Relaxed structures from a DFT study of the fcc Cu(111) / Zr-terminated P6/mmm Zr4Al3(10-10) junction

They can include metastable forms and reference structures, such as a clean host or a free molecule. Learned potentials proposed many of the starting structures, and made any amorphous part.

One of the parted halves (Cu75), relaxed in r2SCAN with the first 30 atoms held:
75
Lattice="7.6198 0 0 -3.8747 11.2146 0 0 0 34" pbc="T T F"
Cu 0.024 1.611 6.5
Cu 2.564 1.611 6.5
Cu 5.104 1.611 6.5
Cu -1.259 3.854 6.5
Cu 1.281 3.854 6.5
Cu 3.821 3.854 6.5
Cu -0.002 6.097 6.5
Cu 2.538 6.097 6.5
Cu 5.078 6.097 6.5
Cu -1.285 8.34 6.5
Cu 1.255 8.34 6.5
Cu 3.795 8.34 6.5
Cu -2.568 10.583 6.5
Cu -0.028 10.583 6.5
Cu 2.512 10.583 6.5
Cu 1.292 0.84 8.543
Cu 3.832 0.84 8.543
Cu 6.372 0.84 8.543
Cu 0.009 3.083 8.543
Cu 2.549 3.083 8.543
Cu 5.089 3.083 8.543
Cu -1.274 5.326 8.543
Cu 1.266 5.326 8.543
Cu 3.806 5.326 8.543
Cu -2.557 7.569 8.543
Cu -0.017 7.569 8.543
Cu 2.523 7.569 8.543
Cu -1.3 9.812 8.543
Cu 1.24 9.812 8.543
Cu 3.78 9.812 8.543
Cu 0.018 0.072 10.581
Cu 2.558 0.072 10.581
Cu 5.098 0.073 10.581
Cu 1.274 2.314 10.581
Cu 3.814 2.315 10.581
Cu 6.355 2.315 10.581
Cu -0.009 4.558 10.58
Cu 2.531 4.557 10.581
Cu 5.071 4.558 10.58
Cu -1.291 6.801 10.58
Cu 1.249 6.8 10.58
Cu 3.788 6.801 10.58
Cu -2.574 9.043 10.581
Cu -0.035 9.044 10.581
Cu 2.505 9.043 10.581
Cu 0 1.546 12.62
Cu 2.54 1.546 12.619
Cu 5.08 1.548 12.62
Cu -1.281 3.791 12.619
Cu 1.258 3.789 12.619
Cu 3.799 3.791 12.619
Cu -0.024 6.033 12.619
Cu 2.514 6.032 12.618
Cu 5.055 6.033 12.619
Cu -1.311 8.274 12.619
Cu 1.231 8.276 12.618
Cu 3.77 8.275 12.62
Cu -2.591 10.518 12.62
Cu -0.051 10.518 12.618
Cu 2.489 10.518 12.62
Cu 1.267 0.778 14.637
Cu 3.807 0.777 14.636
Cu 6.348 0.778 14.638
Cu -0.014 3.021 14.637
Cu 2.526 3.022 14.636
Cu 5.066 3.021 14.636
Cu -1.297 5.264 14.638
Cu 1.244 5.263 14.637
Cu 3.784 5.265 14.637
Cu -2.58 7.506 14.639
Cu -0.041 7.507 14.636
Cu 2.498 7.506 14.636
Cu -1.325 9.749 14.637
Cu 1.213 9.75 14.635
Cu 3.756 9.75 14.637

One of the parted halves (Al24Zr30), relaxed in r2SCAN with the first 24 atoms held:
54
Lattice="7.6198 0 0 -3.8747 11.2146 0 0 0 34" pbc="T T F"
Zr 3.672 3.323 21.973
Zr -0.159 7.061 21.973
Zr 3.629 10.799 21.973
Zr 4.676 0.562 23.55
Al 1.778 1.454 23.55
Zr 6.5 2.345 23.55
Zr 0.844 4.301 23.55
Al 5.566 5.192 23.55
Zr 2.669 6.083 23.55
Zr 4.633 8.039 23.55
Al 1.735 8.93 23.55
Zr -1.163 9.821 23.55
Zr 3.672 3.323 25.128
Zr -0.159 7.061 25.128
Zr 3.629 10.799 25.128
Al 2.736 0.519 25.921
Al 0.82 2.388 25.921
Al -1.095 4.257 25.921
Al 4.609 6.126 25.921
Al 2.693 7.995 25.921
Al 0.777 9.864 25.921
Zr 5.588 1.454 26.714
Zr 1.757 5.192 26.714
Zr -2.075 8.93 26.714
Zr 3.673 3.323 15.831
Zr -0.159 7.061 15.831
Zr 3.629 10.8 15.831
Al 2.721 0.527 16.387
Al 0.836 2.382 16.388
Al -1.111 4.264 16.387
Al 4.624 6.119 16.388
Al 2.678 8.003 16.388
Al 0.792 9.858 16.387
Zr 5.588 1.454 17.242
Zr 1.757 5.192 17.242
Zr -2.075 8.93 17.241
Zr 0.792 0.47 18.791
Zr 2.764 2.438 18.792
Al -0.138 3.323 18.791
Zr 4.58 4.208 18.792
Zr -1.067 6.176 18.791
Al 3.651 7.061 18.791
Zr 0.748 7.946 18.791
Zr 2.721 9.914 18.791
Al -0.181 10.799 18.791
Zr 5.588 1.454 20.397
Zr 1.757 5.192 20.397
Zr -2.075 8.93 20.397
Al 2.738 0.518 21.173
Al 0.819 2.389 21.173
Al -1.094 4.256 21.173
Al 4.607 6.127 21.173
Al 2.695 7.995 21.173
Al 0.775 9.865 21.173

One of the parted halves (Al24Zr30, net moment 2.2 μB), relaxed in r2SCAN with the first 24 atoms held:
54
Lattice="7.6198 0 0 -3.8747 11.2146 0 0 0 34" pbc="T T F"
Zr 3.672 3.323 21.973
Zr -0.159 7.061 21.973
Zr 3.629 10.799 21.973
Zr 4.676 0.562 23.55
Al 1.778 1.454 23.55
Zr 6.5 2.345 23.55
Zr 0.844 4.301 23.55
Al 5.566 5.192 23.55
Zr 2.669 6.083 23.55
Zr 4.633 8.039 23.55
Al 1.735 8.93 23.55
Zr -1.163 9.821 23.55
Zr 3.672 3.323 25.128
Zr -0.159 7.061 25.128
Zr 3.629 10.799 25.128
Al 2.736 0.519 25.921
Al 0.82 2.388 25.921
Al -1.095 4.257 25.921
Al 4.609 6.126 25.921
Al 2.693 7.995 25.921
Al 0.777 9.864 25.921
Zr 5.588 1.454 26.714
Zr 1.757 5.192 26.714
Zr -2.075 8.93 26.714
Zr 3.676 3.319 15.818
Zr -0.158 7.06 15.82
Zr 3.627 10.802 15.821
Al 2.718 0.521 16.386
Al 0.838 2.385 16.387
Al -1.109 4.264 16.385
Al 4.622 6.118 16.383
Al 2.68 8.003 16.384
Al 0.791 9.856 16.386
Zr 5.588 1.453 17.231
Zr 1.757 5.194 17.237
Zr -2.074 8.927 17.236
Zr 0.792 0.469 18.783
Zr 2.765 2.439 18.782
Al -0.138 3.322 18.791
Zr 4.58 4.207 18.782
Zr -1.066 6.175 18.782
Al 3.652 7.061 18.79
Zr 0.749 7.946 18.782
Zr 2.722 9.914 18.783
Al -0.18 10.8 18.791
Zr 5.588 1.453 20.389
Zr 1.758 5.192 20.384
Zr -2.075 8.93 20.383
Al 2.738 0.52 21.17
Al 0.818 2.388 21.17
Al -1.094 4.256 21.17
Al 4.608 6.127 21.17
Al 2.693 7.994 21.17
Al 0.776 9.865 21.17
